Relaxed structures: amorphous Zr50B33Hf17

A learned potential made each cell by melting and quenching, and DFT then relaxed it at 0 K.

A cell of the glass, with its volume free (B34Hf17Zr51), relaxed in r2SCAN:
102
Lattice="12.0973 0 0 0 12.0973 0 0 0 12.0973" pbc="T T T"
B 8.999 10.97 0.17
Zr 11.181 0.168 0.264
Zr 1.085 7.8 0.283
Zr 2.16 11.03 0.669
Zr 8.439 1.2 0.835
Hf 7.608 4.972 0.895
Zr 7.851 9.004 1.004
Zr 3.861 1.501 1.13
Zr 1.032 4.762 1.386
Zr 5.981 11.405 1.419
Zr 4.475 4.599 1.475
Zr 10.926 9.639 1.552
B 5.536 8.842 1.727
B 8.871 11.095 1.936
Zr 1.01 1.607 2.031
Hf 10.171 6.598 1.952
B 4.234 9.867 1.952
Zr 10.141 3.403 2.142
B 1.116 9.7 2.452
B 0.429 11.351 2.481
Zr 6.392 2.624 2.601
Zr 3.588 7.662 2.65
Zr 6.776 6.962 2.947
Zr 10.354 0.369 3.393
B 5.091 0.489 3.442
B 0.14 3.398 3.424
B 10.642 8.348 3.447
Zr 2.883 11.223 3.407
B 11.628 5.038 3.532
Zr 0.744 7.438 3.461
B 8.587 2.187 3.742
Zr 3.59 2.353 3.853
Zr 8.77 9.521 4.007
Zr 7.423 0.079 4.079
Zr 5.589 9.667 4.115
Zr 4.955 5.105 4.422
Zr 8.2 4.481 4.482
Zr 1.89 4.731 4.486
Hf 11.94 10.17 4.504
Zr 0.801 1.322 4.863
B 12.034 5.847 4.998
B 3.067 6.829 5.007
B 4.677 7.555 5.078
Zr 10.068 6.951 5.174
Hf 2.857 9.071 5.619
B 9.693 11.117 5.667
Hf 6.317 2.467 5.805
Zr 4.202 0.069 5.933
Zr 11.225 3.945 5.868
Zr 9.287 1.503 6.088
Zr 6.958 7.021 6.077
B 11.159 11.903 6.114
B 5.155 8.557 6.5
Hf 1.04 6.963 6.646
B 2.193 1.282 6.658
Hf 3.343 3.307 6.667
B 5.888 4.71 6.702
Zr 6.989 10.669 6.851
Zr 11.285 9.319 7.147
Zr 1.348 11.217 7.077
Hf 4.113 6.36 7.202
B 5.066 1.554 7.533
Zr 8.402 4 7.511
Zr 12.081 1.741 7.902
B 6.349 5.669 8.13
Hf 10.302 6.139 8.052
Zr 8.833 8.8 8.122
B 1.756 8.875 8.072
B 5.194 12.042 8.177
B 7.909 6.531 8.264
Zr 4.031 9.946 8.278
Hf 9.782 11.666 8.336
B 10.962 3.908 8.645
Zr 7.169 1.223 8.743
Hf 1.156 4.75 8.694
Zr 3.122 1.158 8.774
Hf 5.305 3.557 8.837
Hf 6.077 7.985 8.959
Zr 12.039 7.595 9.626
B 5.329 5.808 9.691
Zr 2.924 7.335 9.822
B 11.896 3.252 9.889
Zr 7.797 4.831 10.035
Zr 1.47 10.307 10.018
Zr 9.794 2.146 10.101
Zr 7.36 10.582 10.273
Hf 10.437 9.846 10.647
Hf 4.686 12.018 10.668
Zr 8.733 7.367 10.782
B 3.846 2.144 10.897
Zr 3.264 4.372 10.906
B 1.128 5.776 10.912
B 9.255 11.997 10.893
Hf 1.311 1.835 11.035
B 0.839 4.116 11.008
B 5.634 4.8 11.118
Hf 10.8 5.07 11.181
Zr 6.202 2.533 11.542
Zr 4.411 9.37 11.624
B 8.921 3.44 11.852
B 10.75 7.674 11.931
Zr 5.607 6.989 11.971

A cell of the glass, with its volume free (B32Hf17Zr49), relaxed in r2SCAN:
98
Lattice="11.9226 0 0 0 11.9226 0 0 0 11.9226" pbc="T T T"
Zr 3.539 0.269 0.009
B 0.315 8.42 0.1
Zr 6.776 11.81 0.509
Hf 7.947 2.95 0.646
Hf 3.616 5.76 0.813
Zr 6.765 8.672 0.772
Hf 4.989 3.008 0.88
B 2.712 2.587 1.038
Hf 9.118 6.662 1.087
B 11.211 7.592 1.084
B 4.784 10.3 1.057
Zr 0.58 10.564 1.198
Zr 10.129 0.684 1.381
Zr 10.756 3.863 1.395
Zr 6.401 5.51 1.849
B 9.008 8.903 1.97
B 10.181 10.262 2.141
Zr 1.539 4.348 2.234
B 11.344 6.207 2.152
Zr 1.421 7.647 2.305
B 5.776 10.262 2.439
Zr 4.474 7.969 2.542
B 6.62 3.196 2.824
Zr 2.273 1.33 2.988
Zr 3.125 10.491 3.08
Zr 5.436 0.918 3.178
Zr 8.146 10.721 3.184
Zr 8.836 4.762 3.468
Hf 7.637 7.802 3.557
Zr 10.662 8.27 3.633
Hf 8.535 1.763 3.696
Hf 4.175 4.126 3.658
Zr 11.474 2.373 3.832
B 2.74 6.141 3.783
B 0.991 9.52 3.88
Zr 11.352 11.254 3.992
Zr 0.049 5.606 4.661
Hf 5.376 6.471 4.91
Zr 5.536 9.629 4.922
Zr 2.499 8.187 5.127
B 4.06 11.726 5.233
Hf 6.701 3.423 5.448
Zr 6.53 0.315 5.652
Zr 3.849 2.11 5.803
Hf 9.841 3.515 6.042
B 4.72 4.478 6.037
B 6.923 7.937 5.951
Zr 8.967 9.484 5.957
B 3.583 10.299 5.992
B 10.672 7.388 6.11
Zr 10.434 0.586 6.294
Zr 8.531 6.226 6.258
Zr 1.708 11.74 6.279
Hf 0.892 2.871 6.399
Zr 2.721 5.57 6.486
Zr 0.114 9.281 6.639
B 10.799 5.715 6.812
B 0.268 6.801 6.831
B 5.895 1.986 7.444
Zr 7.989 0.777 7.764
Zr 5.859 6.255 7.786
B 1.422 7.361 7.931
Zr 6.658 9.362 7.936
Zr 4.599 11.746 7.92
Zr 3.368 8.995 7.991
B 9.799 4.943 8.098
Hf 4.447 3.703 8.346
Hf 7.672 3.672 8.447
Hf 0.475 5.003 8.545
Zr 10.455 7.326 8.619
B 8.386 5.899 8.721
B 1.853 10.935 8.711
Zr 9.415 10.162 8.818
Zr 10.836 2.585 8.868
Zr 2.131 1.396 9
Zr 11.505 11.752 9.333
B 7.013 11.394 9.635
Zr 3.205 6.539 9.674
B 5.484 7.612 9.764
Zr 0.782 9.024 9.846
B 3.079 10.683 9.893
Zr 5.938 1.717 10.095
Hf 7.901 7.706 10.196
Hf 8.906 0.814 10.512
Hf 5.257 9.928 10.476
Zr 9.637 4.916 10.58
B 7.676 10.161 10.628
B 1.632 11.337 10.554
Zr 6.078 5.223 10.66
Zr 2.443 3.721 10.775
B 11.691 3.709 10.954
B 10.698 7.514 11.244
B 10.399 2.585 11.33
B 4.865 7.373 11.391
Zr 0.561 5.984 11.609
Zr 0.658 1.53 11.792
Zr 9.825 9.678 11.787
Zr 2.907 8.934 11.913

A cell of the glass, with its volume free (B34Hf17Zr51), relaxed in r2SCAN:
102
Lattice="12.0399 0 0 0 12.0399 0 0 0 12.0399" pbc="T T T"
Hf 11.316 7.887 0.001
B 1.466 8.992 0.047
Zr 4.345 2.92 0.067
B 8.854 2.21 0.308
B 1.812 7.337 0.283
Zr 11.656 10.911 0.365
B 2.13 10.511 0.512
Hf 4.42 11.792 0.679
Zr 11.278 2.413 0.823
Hf 3.545 5.84 0.87
Zr 9.41 5.022 1.133
Zr 6.188 7.325 1.226
Zr 8.765 11.901 1.182
B 5.818 4.779 1.48
Hf 8.765 8.762 1.69
B 1.074 9.583 1.726
Zr 6.879 2.6 1.766
B 9.244 2.073 2.023
Zr 3.438 8.794 2.001
Zr 1.874 3.343 2.087
B 4.463 3.988 2.298
B 11.646 4.713 2.294
Zr 1.714 11.857 2.48
Zr 0.989 6.96 2.552
B 5.205 5.602 2.787
Hf 6.401 10.473 2.82
Zr 4.36 1.427 3.194
Zr 11.083 9.893 3.162
B 8.664 10.791 3.36
Zr 11.063 0.884 3.49
B 1.476 9.34 3.45
Zr 7.649 5.705 3.596
Hf 10.472 6.773 3.6
Zr 9.892 3.64 3.721
Zr 3.202 5.21 4.021
Zr 7.996 1.185 4.136
Hf 5.357 7.56 4.271
Zr 5.8 3.703 4.433
Zr 3.933 10.432 4.451
B 0.32 8.488 4.564
Zr 8.096 8.658 4.715
Zr 0.423 4.515 4.846
B 9.505 11.121 4.775
B 7.765 11.006 4.87
Hf 1.872 1.73 4.994
Zr 2.542 7.81 5.219
B 0.15 6.971 5.407
Zr 1.119 10.878 5.406
B 10.871 11.582 5.619
B 3.416 0.081 6.016
B 7.227 6.619 5.983
B 7.169 4.93 6.051
Zr 10.592 9.191 6.096
Zr 5.526 1.236 6.249
Hf 11.102 2.06 6.324
Zr 9.861 5.637 6.272
Hf 3.506 3.49 6.606
B 6.314 7.934 6.597
B 4.596 8.438 6.574
Zr 6.218 10.373 6.629
B 6.023 3.832 6.798
Zr 4.825 5.973 6.821
Hf 8.118 2.848 6.934
Zr 8.856 11.937 6.965
B 1.123 3.227 7.1
B 11.727 4.184 7.383
Zr 1.594 5.69 7.408
Hf 0.738 8.469 7.507
Hf 3.237 10.183 7.529
B 3.284 7.748 7.625
Hf 8.42 8.266 7.73
B 10.192 3.703 7.975
Zr 11.736 11.741 8.028
Zr 2.485 1.159 8.078
B 6.838 0.781 8.348
Zr 7.451 5.587 8.337
B 9.87 1.943 8.41
Hf 5.586 8.438 8.907
B 8.309 1.412 8.984
Zr 5.58 2.945 8.96
Hf 11.02 6.135 9.026
Zr 11.998 2.794 9.471
Zr 10.656 9.441 9.533
Zr 7.898 10.677 9.486
Zr 4.882 11.634 9.568
Zr 2.595 3.774 9.714
Zr 1.986 7.45 9.893
Zr 4.597 5.879 9.954
Hf 1.531 10.42 10.037
B 3.876 1.633 10.211
Zr 9.188 3.575 10.223
Zr 10.029 0.534 10.533
Zr 8.418 7.527 10.719
Zr 6.92 1.269 11.014
B 10.203 5.851 11.154
Zr 3.885 9.035 11.344
Zr 1.849 0.887 11.368
Zr 6.88 4.711 11.43
B 9.414 9.892 11.606
B 1.341 3.095 11.704
Zr 0.447 5.224 11.893
Zr 6.695 10.005 11.869

A cell of the glass, with its volume free (B32Hf17Zr49), relaxed in r2SCAN:
98
Lattice="11.9292 0 0 0 11.9292 0 0 0 11.9292" pbc="T T T"
Zr 8.69 8.352 0.084
Hf 4.943 0.594 0.472
Zr 1.802 1.243 0.549
Zr 1.13 7.69 0.505
Zr 7.468 5.734 0.6
B 6.293 8.152 0.619
Zr 10.647 10.985 0.74
Zr 10.655 5.132 1.325
Zr 5.429 3.674 1.678
Zr 4.276 9.181 1.722
Hf 7.179 10.533 1.656
Zr 1.902 4.079 1.78
Hf 8.452 2.976 2.135
Zr 3.887 6.304 2.054
B 3.367 11.412 2.067
Zr 11.185 1.743 2.203
B 8.821 0.489 2.375
Zr 10.419 7.977 2.469
Zr 1.126 10.546 2.533
B 5.006 11.371 2.581
B 0.759 8.176 2.822
Hf 6.769 7.782 2.987
B 2.43 8.204 3.142
Zr 6.45 1.257 3.331
Zr 3.391 1.48 3.291
B 5.808 5.496 3.438
Zr 8.359 5.73 3.665
Zr 9.998 10.535 3.826
B 6.558 3.923 3.869
Zr 1.107 6.109 3.917
Zr 10.47 4.077 4.345
B 8.749 8.299 4.419
Zr 4.017 4.132 4.455
Zr 6.732 10.306 4.517
B 8.015 3.449 4.64
Zr 3.666 10.607 4.561
Zr 1.043 3.013 4.683
Zr 9.177 1.303 4.815
Zr 4.034 7.217 4.944
Hf 0.688 0.07 5.015
Hf 1.062 9.026 5.025
B 5.234 0.433 5.349
B 6.923 0.359 5.733
B 2.391 5.322 5.827
Hf 10.394 7.072 5.772
B 9.376 9.186 5.8
Zr 6.437 5.359 5.903
B 5.095 9.125 5.986
Hf 6.311 2.528 6.104
Zr 3.297 1.558 6.416
Hf 7.268 8.059 6.359
B 3.422 9.058 6.437
B 2.338 3.789 6.493
Zr 8.541 11.067 7.022
Zr 0.194 5.028 7.056
Zr 11.314 1.837 7.223
Zr 9.035 4.309 7.17
Hf 1.865 7.352 7.171
Hf 11.269 10.171 7.234
Hf 2.178 10.974 7.285
B 9.492 8.515 7.437
Zr 5.455 11.093 7.471
Zr 4.037 4.929 7.693
B 9.033 6.855 7.911
B 6.817 3.764 8.07
Hf 4.681 7.9 8.117
B 10.266 0.237 8.534
Zr 7.913 1.418 8.576
Hf 1.73 3.038 8.765
Zr 5.062 2.35 8.927
B 11.166 3.713 8.907
Zr 6.87 5.977 9.096
Zr 7.774 8.768 9.108
Zr 11.258 7.768 9.334
B 7.173 11.171 9.356
B 0.014 5.17 9.477
Hf 2.2 9.164 9.503
Hf 0.437 11.879 9.701
Zr 3.387 0.427 9.763
B 5.935 0.279 9.854
Zr 2.143 6.058 9.954
Hf 9.661 5.266 10.129
Zr 9.58 10.575 10.08
Zr 10.166 1.932 10.468
Zr 7.176 3.434 10.712
B 0.166 9.727 10.849
Zr 5.519 9.9 10.786
B 11.789 5.998 10.994
B 6.72 7.596 10.995
Zr 3.587 3.589 11.2
Zr 4.719 6.592 11.18
Zr 0.367 3.618 11.308
B 3.271 8.413 11.441
B 10.952 8.801 11.615
Zr 7.836 0.592 11.713
B 10.71 7.088 11.711
B 9.263 3.733 11.911
Zr 2.336 10.61 11.879

A cell of the glass, with its volume free (B34Hf17Zr51), relaxed in r2SCAN:
102
Lattice="12.0616 0 0 0 12.0616 0 0 0 12.0616" pbc="T T T"
B 0.436 4.804 0.034
B 3.575 2.929 0.081
B 3.137 9.233 0.231
Hf 2.41 0.877 0.627
Zr 7.195 5.78 1.018
Zr 1.695 7.145 0.989
Hf 11.053 2.381 1.111
Zr 7.827 2.846 1.176
Zr 8.567 8.614 1.221
Zr 10.412 5.33 1.318
B 3.893 8.495 1.523
Zr 4.959 10.76 1.578
Zr 11.126 11.308 1.712
Zr 1.779 3.781 1.838
Zr 4.229 6.016 1.836
Hf 7.951 11.732 1.949
B 5.974 1.096 2.134
Hf 4.835 3.284 2.123
Zr 1.905 10.111 2.634
Hf 11.406 8.478 2.737
B 9.542 3.333 2.905
B 8.365 4.501 3.034
Zr 6.135 8.241 2.957
B 3.508 8.006 3.056
Hf 0.826 1.099 3.363
B 6.013 0.011 3.468
Zr 3.804 1.106 3.484
Zr 8.975 6.767 3.694
B 6.695 10.518 3.739
Zr 11.521 4.625 3.803
Zr 10.022 1.134 3.894
Zr 7.114 2.203 3.932
Zr 6.215 5.179 4.024
B 11.809 10.984 4.038
Zr 1.574 7.089 4.093
B 4.251 7.055 4.257
Zr 9.363 10.13 4.427
Zr 4.215 9.902 4.508
B 7.473 11.879 4.501
Zr 3.174 4.59 4.581
B 5.001 2.979 4.668
B 11.217 7.155 4.906
B 7.662 8.236 4.933
B 2.093 2.397 5.1
Zr 8.911 4.003 5.495
B 10.325 5.838 5.464
B 3.719 2.396 5.733
Hf 5.358 0.498 5.84
Zr 0.372 9.205 5.826
Hf 2.262 0.122 5.878
Zr 11.944 2.887 5.948
Zr 5.948 7.161 6.176
Zr 7.002 10.076 6.3
Zr 8.433 1.026 6.493
Zr 9.378 7.788 6.637
Zr 2.99 7.207 6.742
Zr 11.266 12.005 6.685
Zr 5.709 3.496 6.928
B 10.263 9.892 6.891
Zr 0.093 6.052 6.966
Zr 4.053 10.038 7.314
B 3.871 1.789 7.394
Hf 2.607 4.032 7.595
B 7.994 3.105 7.817
B 3.599 0.216 8.021
B 0.352 3.83 8.133
Zr 7.953 5.503 8.084
Zr 1.171 1.552 8.262
B 9.871 0.942 8.642
Hf 1.543 10.797 8.555
Zr 8.892 10.842 8.599
Zr 6.112 0.474 8.725
B 8.337 1.738 8.798
B 2.437 6.05 8.798
B 10.206 6.652 8.829
Hf 11.322 8.875 8.848
Zr 10.238 3.284 8.97
Zr 4.872 6.004 8.956
Hf 5.732 8.863 8.953
Zr 3.851 2.174 9.793
Zr 0.266 5.689 9.834
Zr 8.269 8.052 9.884
Zr 2.538 8.169 9.884
Zr 7.048 3.511 10.138
Zr 11.51 0.284 10.316
B 1.86 0.37 10.442
Hf 3.895 10.974 10.45
B 6.848 6.034 10.52
Zr 1.113 2.891 10.699
Hf 9.21 5.611 10.771
Zr 8.816 1.048 11.046
Zr 3.036 5.075 11.129
Zr 6.941 10.533 11.225
B 11.094 4.073 11.303
B 5.482 5.392 11.313
Zr 9.94 10.189 11.32
B 9.521 3.415 11.553
Hf 1.07 10.196 11.607
Hf 5.253 7.855 11.654
B 5.101 3.742 11.785
Hf 11.149 7.756 11.764
Zr 5.587 1.188 11.861
